Relaxed structures: Au on CdSe(10-10)

The contact is strained to fit the semiconductor's face, in one or more orientations, and the learned potential PET-MAD chose the terminations. DFT then relaxed each cell, with the semiconductor's middle held.

A periodic cell with two interfaces (Au51Cd32Se28), relaxed in r2SCAN:
111
Lattice="4.3461 7.0889 0 -4.3461 7.0889 0 -2.8516 -1.5369 42.306" pbc="T T T"
Se 0 0.879 0.627
Cd 0 3.544 0.627
Se 0 7.968 0.627
Cd 0 10.633 0.627
Se 0 4.424 3.136
Cd -4.346 7.089 3.136
Cd 0 7.088 3.136
Se 0 11.513 3.136
Cd -2.173 3.544 4.391
Se -2.173 7.968 4.391
Se 2.173 7.968 4.391
Cd -2.173 10.633 4.391
Cd 2.186 6.971 6.825
Cd -2.167 7.045 6.88
Se 2.181 4.335 6.979
Se -2.164 4.391 6.966
Se -0.03 0.881 8.005
Se 0.049 7.968 7.996
Cd -0.009 3.542 8.321
Cd 0.025 10.629 8.316
Cd -4.391 6.993 10.444
Cd 0.086 6.995 10.431
Se -0.004 4.387 10.887
Se 0.04 11.473 10.882
Se -2.154 8.304 11.141
Se 2.19 7.927 11.737
Cd -2.156 3.447 12.326
Cd -2.15 10.763 12.408
Cd -2.104 6.754 13.125
Cd 2.231 6.944 14.232
Au 0.841 4.554 14.82
Au -0.727 11.642 14.807
Au -2.109 4.639 14.877
Au -2.11 9.201 14.958
Au -0.709 2.223 15.051
Au 0.826 9.323 15.053
Au -3.754 6.918 15.305
Au -0.466 6.929 15.312
Au -3.552 3.835 17.512
Au -0.648 3.838 17.5
Au -2.098 10.883 17.521
Au -2.1 1.453 17.586
Au -3.554 8.547 17.648
Au -5.037 6.152 17.668
Au -2.102 6.167 17.651
Au 0.84 6.156 17.667
Au -0.642 8.545 17.674
Au -0.646 0.61 20.11
Au -2.097 2.974 20.053
Au 0.795 2.971 20.064
Au -3.543 5.324 20.114
Au -0.651 5.326 20.101
Au 2.248 5.323 20.102
Au -2.097 7.702 20.136
Au 0.799 7.702 20.136
Au -0.64 10.059 20.098
Au -2.101 4.459 22.548
Au 0.807 4.459 22.538
Au -0.651 2.109 22.578
Au -3.548 6.842 22.569
Au -0.65 6.84 22.588
Au 2.249 6.844 22.567
Au -2.088 9.191 22.639
Au 0.795 9.193 22.634
Au -0.652 11.556 22.568
Au -0.649 3.618 25.001
Au -4.999 5.974 25.027
Au -2.097 5.985 24.998
Au 0.778 5.982 24.987
Au -2.135 1.227 25.101
Au -3.552 3.591 25.075
Au -3.532 8.319 25.097
Au -2.115 10.685 25.078
Au -0.657 8.34 25.287
Au -0.661 2.039 27.431
Au -5.001 4.291 27.474
Au -2.088 4.429 27.522
Au 0.773 4.432 27.533
Au -3.563 6.75 27.634
Au -2.095 -0.339 27.671
Au -0.65 6.853 27.793
Cd -3.454 2.033 28.193
Cd -2.203 9.122 28.165
Cd -2.839 5.596 30.127
Cd 1.42 5.6 30.143
Se -2.838 10.009 30.627
Se -2.893 2.928 30.654
Se -5.049 6.361 31.493
Se -0.71 6.411 31.57
Cd -0.688 1.898 31.678
Cd -0.698 9.049 31.863
Cd -5.036 5.569 34.049
Cd -0.688 5.518 34.087
Se -0.682 2.854 34.171
Se -0.686 9.999 34.3
Cd -2.832 1.963 35.43
Se -2.862 6.395 35.369
Se 1.485 6.398 35.369
Cd -2.881 9.049 35.433
Se -2.852 2.887 37.915
Cd -2.852 5.552 37.915
Cd 1.495 5.552 37.915
Se -2.852 9.976 37.915
Cd -0.679 2.007 39.169
Se -5.025 6.431 39.169
Se -0.678 6.431 39.169
Cd -0.678 9.096 39.169
Se -5.025 2.887 41.679
Se -0.678 2.887 41.679
Cd -5.025 5.552 41.679
Cd -0.678 5.552 41.679
